Relaxed structures from a DFT study of Ta(N(CH3)2)3(NH2) adsorbed on N-terminated ε-TaN(10-11)

They can include metastable forms and reference structures, such as a clean host or a free molecule. Learned potentials proposed many of the starting structures, and made any amorphous part.

A slab (C6H20N88Ta85), relaxed in rev-vdW-DF2 with the first 98 atoms held:
199
Lattice="14.9646 0 0 -5.2147 13.088 0 0 0 27.5" pbc="T T F"
N 11.251 1.442 6
N 1.955 3.312 6
N 7.623 5.182 6
N -1.673 7.051 6
N 3.996 8.921 6
N 9.664 10.791 6
N 0.368 12.661 6
Ta 7.607 0.112 6.553
Ta 13.276 1.981 6.553
Ta 3.98 3.851 6.553
Ta 9.648 5.721 6.553
Ta 0.352 7.59 6.553
Ta 6.02 9.46 6.553
Ta -3.276 11.33 6.553
N 3.023 0.073 6.961
Ta 1.599 1.541 6.961
N 8.692 1.943 6.961
Ta 7.267 3.411 6.961
N -0.604 3.812 6.961
Ta -2.029 5.281 6.961
N 5.064 5.682 6.961
Ta 3.64 7.15 6.961
N 10.732 7.552 6.961
Ta 9.308 9.02 6.961
N 1.436 9.422 6.961
Ta 0.012 10.89 6.961
N 7.105 11.291 6.961
Ta 5.68 12.76 6.961
Ta 4.886 1.101 7.369
Ta 10.555 2.971 7.369
Ta 1.259 4.841 7.369
Ta 6.927 6.711 7.369
Ta -2.369 8.58 7.369
Ta 3.3 10.45 7.369
Ta 8.968 12.32 7.369
N -0.182 1.239 7.922
N 5.487 3.109 7.922
N 11.155 4.979 7.922
N 1.859 6.848 7.922
N 7.527 8.718 7.922
N -1.769 10.588 7.922
N 3.9 12.457 7.922
N 6.716 0.673 8.447
N 12.385 2.542 8.447
N 3.089 4.412 8.447
N 8.757 6.282 8.447
N -0.539 8.151 8.447
N 5.129 10.021 8.447
N -4.167 11.891 8.447
Ta 8.741 1.212 9
Ta -0.555 3.081 9
Ta 5.113 4.951 9
Ta 10.782 6.821 9
Ta 1.486 8.69 9
Ta 7.154 10.56 9
Ta -2.142 12.43 9
Ta 12.029 0.772 9.408
N 4.157 1.173 9.408
Ta 2.733 2.641 9.408
N 9.826 3.043 9.408
Ta 8.401 4.511 9.408
N 0.529 4.912 9.408
Ta -0.895 6.381 9.408
N 6.198 6.782 9.408
Ta 4.773 8.251 9.408
N -3.098 8.652 9.408
Ta 10.442 10.12 9.408
N 2.57 10.521 9.408
Ta 1.146 11.99 9.408
N 8.239 12.391 9.408
Ta 0.352 0.332 9.816
Ta 6.02 2.201 9.816
Ta 11.689 4.071 9.816
Ta 2.393 5.941 9.816
Ta 8.061 7.811 9.816
Ta -1.235 9.68 9.816
Ta 4.433 11.55 9.816
N 10.248 0.469 10.369
N 0.952 2.339 10.369
N 6.62 4.209 10.369
N 12.289 6.078 10.369
N 2.993 7.948 10.369
N 8.661 9.818 10.369
N -0.635 11.688 10.369
N 7.85 1.772 10.894
N -1.446 3.642 10.894
N 4.223 5.512 10.894
N 9.891 7.382 10.894
N 0.595 9.251 10.894
N 6.263 11.121 10.894
N -3.033 12.991 10.894
Ta 4.206 0.442 11.447
Ta 9.875 2.312 11.447
Ta 0.579 4.181 11.447
Ta 6.247 6.051 11.447
Ta -3.049 7.921 11.447
Ta 2.619 9.79 11.447
Ta 8.288 11.66 11.447
Ta 3.881 3.737 11.849
N 10.954 4.148 11.829
Ta 2.29 13.086 11.838
N 14.586 0.405 11.858
Ta 13.167 1.874 11.864
N 5.301 2.273 11.857
Ta 9.54 5.608 11.851
N 1.665 6.004 11.858
Ta 0.255 7.474 11.851
N 7.34 7.873 11.859
Ta 5.923 9.344 11.853
N -1.96 9.742 11.858
Ta -3.371 11.215 11.853
N 3.705 11.617 11.858
Ta 1.486 1.436 12.264
Ta 7.164 3.317 12.287
Ta 12.828 5.163 12.259
Ta 3.527 7.035 12.268
Ta 9.197 8.916 12.264
Ta -0.102 10.776 12.266
Ta 5.571 12.655 12.27
N 11.379 1.577 12.803
N 2.096 3.445 12.789
N 7.757 5.308 12.816
N -1.53 7.184 12.793
N 4.134 9.047 12.792
N 9.807 10.932 12.793
N 0.511 12.792 12.789
N 3.304 0.964 13.338
N -0.322 4.684 13.344
N 5.35 6.561 13.34
N 11.015 8.451 13.326
N 1.715 10.305 13.332
N 8.965 2.801 13.354
N 7.393 12.183 13.353
Ta 5.391 1.607 13.933
Ta 11.028 3.45 13.893
Ta 1.741 5.338 13.932
Ta 7.443 7.198 13.922
Ta -1.879 9.084 13.936
Ta 3.781 10.944 13.924
Ta 9.466 12.837 13.934
Ta 10.637 6.649 14.242
N 0.735 1.587 14.319
Ta -0.795 2.909 14.296
N 6.436 3.436 14.323
Ta 4.923 4.762 14.268
N 12.115 5.278 14.293
N 2.803 7.158 14.323
Ta 1.305 8.509 14.27
N 8.475 9.035 14.316
Ta 6.971 10.376 14.263
N -0.825 10.901 14.327
Ta -2.319 12.256 14.271
N 4.861 12.728 14.305
Ta 8.624 1.042 14.398
Ta 2.646 2.612 14.593
Ta -0.972 6.346 14.596
Ta 4.702 8.209 14.592
Ta 10.371 10.096 14.591
Ta 1.057 11.96 14.594
Ta 11.946 0.686 14.67
Ta 8.408 4.41 14.717
N 8.9 6.321 15.106
N 6.737 0.68 15.168
N 3.171 4.434 15.165
N -0.448 8.17 15.158
N 5.216 10.033 15.155
N -4.077 11.927 15.159
N 12.376 2.648 15.274
Ta 10.514 2.557 16.574
N 8.964 1.151 16.651
N 11.693 0.604 16.846
H 6.841 2.655 16.778
H 5.143 12.002 16.803
H 9.163 0.173 16.875
N 8.592 3.912 16.865
H 13.041 4.595 16.882
H 8.058 1.361 17.071
H 13.458 1.756 17.234
C 7.321 3.392 17.436
H 9.89 5.529 17.412
C 5.904 12.47 17.442
H 6.603 4.223 17.548
H 6.697 11.709 17.548
H 8.426 13.084 17.47
C 12.955 0.853 17.594
H 8.158 5.866 17.614
C 8.935 5.09 17.713
N 11.553 3.564 17.932
C 12.696 4.448 17.919
H 7.481 2.957 18.441
H 12.442 5.433 18.356
H -1.427 4.029 18.506
H 5.491 12.669 18.451
H 12.738 0.969 18.673
H 8.986 4.787 18.773
H 10.218 2.572 19.246
C 11.101 3.244 19.278
H 10.806 4.149 19.84
H 11.89 2.723 19.852

A slab (C6H20N88Ta85), relaxed in rev-vdW-DF2 with the first 98 atoms held:
199
Lattice="14.9646 0 0 -5.2147 13.088 0 0 0 27.5" pbc="T T F"
N 11.251 1.442 6
N 1.955 3.312 6
N 7.623 5.182 6
N -1.673 7.051 6
N 3.996 8.921 6
N 9.664 10.791 6
N 0.368 12.661 6
Ta 7.607 0.112 6.553
Ta 13.276 1.981 6.553
Ta 3.98 3.851 6.553
Ta 9.648 5.721 6.553
Ta 0.352 7.59 6.553
Ta 6.02 9.46 6.553
Ta -3.276 11.33 6.553
N 3.023 0.073 6.961
Ta 1.599 1.541 6.961
N 8.692 1.943 6.961
Ta 7.267 3.411 6.961
N -0.604 3.812 6.961
Ta -2.029 5.281 6.961
N 5.064 5.682 6.961
Ta 3.64 7.15 6.961
N 10.732 7.552 6.961
Ta 9.308 9.02 6.961
N 1.436 9.422 6.961
Ta 0.012 10.89 6.961
N 7.105 11.291 6.961
Ta 5.68 12.76 6.961
Ta 4.886 1.101 7.369
Ta 10.555 2.971 7.369
Ta 1.259 4.841 7.369
Ta 6.927 6.711 7.369
Ta -2.369 8.58 7.369
Ta 3.3 10.45 7.369
Ta 8.968 12.32 7.369
N -0.182 1.239 7.922
N 5.487 3.109 7.922
N 11.155 4.979 7.922
N 1.859 6.848 7.922
N 7.527 8.718 7.922
N -1.769 10.588 7.922
N 3.9 12.457 7.922
N 6.716 0.673 8.447
N 12.385 2.542 8.447
N 3.089 4.412 8.447
N 8.757 6.282 8.447
N -0.539 8.151 8.447
N 5.129 10.021 8.447
N -4.167 11.891 8.447
Ta 8.741 1.212 9
Ta -0.555 3.081 9
Ta 5.113 4.951 9
Ta 10.782 6.821 9
Ta 1.486 8.69 9
Ta 7.154 10.56 9
Ta -2.142 12.43 9
Ta 12.029 0.772 9.408
N 4.157 1.173 9.408
Ta 2.733 2.641 9.408
N 9.826 3.043 9.408
Ta 8.401 4.511 9.408
N 0.529 4.912 9.408
Ta -0.895 6.381 9.408
N 6.198 6.782 9.408
Ta 4.773 8.251 9.408
N -3.098 8.652 9.408
Ta 10.442 10.12 9.408
N 2.57 10.521 9.408
Ta 1.146 11.99 9.408
N 8.239 12.391 9.408
Ta 0.352 0.332 9.816
Ta 6.02 2.201 9.816
Ta 11.689 4.071 9.816
Ta 2.393 5.941 9.816
Ta 8.061 7.811 9.816
Ta -1.235 9.68 9.816
Ta 4.433 11.55 9.816
N 10.248 0.469 10.369
N 0.952 2.339 10.369
N 6.62 4.209 10.369
N 12.289 6.078 10.369
N 2.993 7.948 10.369
N 8.661 9.818 10.369
N -0.635 11.688 10.369
N 7.85 1.772 10.894
N -1.446 3.642 10.894
N 4.223 5.512 10.894
N 9.891 7.382 10.894
N 0.595 9.251 10.894
N 6.263 11.121 10.894
N -3.033 12.991 10.894
Ta 4.206 0.442 11.447
Ta 9.875 2.312 11.447
Ta 0.579 4.181 11.447
Ta 6.247 6.051 11.447
Ta -3.049 7.921 11.447
Ta 2.619 9.79 11.447
Ta 8.288 11.66 11.447
Ta 9.559 5.606 11.85
N 7.33 7.878 11.846
N 14.595 0.389 11.853
Ta 13.183 1.863 11.854
N 5.295 2.271 11.86
Ta 3.889 3.744 11.855
N 10.97 4.135 11.855
N 1.663 6.005 11.861
Ta 0.259 7.479 11.858
Ta 5.907 9.342 11.852
N -1.961 9.743 11.855
Ta -3.372 11.212 11.853
N 3.711 11.613 11.857
Ta 2.297 13.086 11.853
Ta 1.484 1.425 12.256
Ta 7.161 3.304 12.271
Ta 12.823 5.174 12.268
Ta 3.535 7.03 12.3
Ta 9.195 8.909 12.263
Ta -0.108 10.788 12.262
Ta 5.569 12.651 12.265
N 11.394 1.577 12.794
N 2.094 3.448 12.789
N 7.776 5.314 12.786
N -1.533 7.182 12.794
N 4.119 9.036 12.82
N 9.805 10.92 12.794
N 0.508 12.799 12.793
N 3.306 0.964 13.327
N 8.982 2.836 13.335
N 5.356 6.556 13.348
N 11.009 8.443 13.329
N 1.714 10.334 13.314
N 7.381 12.18 13.333
N -0.336 4.692 13.388
Ta 5.392 1.611 13.931
Ta 11.052 3.472 13.927
Ta 1.713 5.303 13.917
Ta 7.435 7.202 13.916
Ta -1.884 9.067 13.934
Ta 3.808 10.954 13.93
Ta 9.46 12.815 13.93
Ta 1.286 8.566 14.241
Ta 8.552 1.045 14.274
N 0.773 1.513 14.323
Ta -0.728 2.869 14.262
N 6.503 3.391 14.35
N 12.095 5.285 14.33
Ta 10.609 6.655 14.271
N 8.479 9.026 14.322
Ta 6.972 10.371 14.25
N -0.82 10.902 14.325
Ta -2.318 12.255 14.273
N 4.841 12.786 14.318
Ta 5.026 4.817 14.407
N 2.761 7.142 14.474
Ta 11.954 0.742 14.594
Ta 2.637 2.569 14.565
Ta 8.32 4.479 14.603
Ta -1.035 6.342 14.615
Ta 10.367 10.087 14.597
Ta 1.067 11.958 14.593
Ta 4.72 8.162 14.712
N 5.247 10.08 15.136
N 6.802 0.689 15.169
N 12.478 2.571 15.156
N 3.113 4.405 15.222
N 8.857 6.324 15.157
N -0.428 8.208 15.152
N -4.074 11.909 15.157
N 0.824 5.803 15.975
Ta 3.233 6.042 16.37
H 0.639 6.688 16.471
H 0.591 5.008 16.577
N 5.13 4.742 16.682
H 6.762 6.1 16.703
H 7.213 4.359 16.81
N 4.215 7.978 16.837
H 5.603 2.693 17.039
H 2.15 8.557 16.96
H 3.86 3.071 17.109
C 6.458 5.141 17.127
H 6.324 7.858 17.141
H 3.311 9.865 17.235
C 4.861 3.45 17.352
C 3.13 8.79 17.42
C 5.43 8.267 17.627
H 5.567 9.359 17.687
H 6.562 5.169 18.23
H 4.919 3.56 18.449
N 2.813 5.797 18.366
H 0.663 5.865 18.353
H 3.046 8.603 18.506
H 5.354 7.858 18.648
C 1.515 5.806 19.037
H 4.832 5.774 19.014
C 3.818 5.768 19.424
H 1.385 4.894 19.652
H 1.434 6.67 19.728
H 3.703 4.868 20.059
H 3.714 6.645 20.095
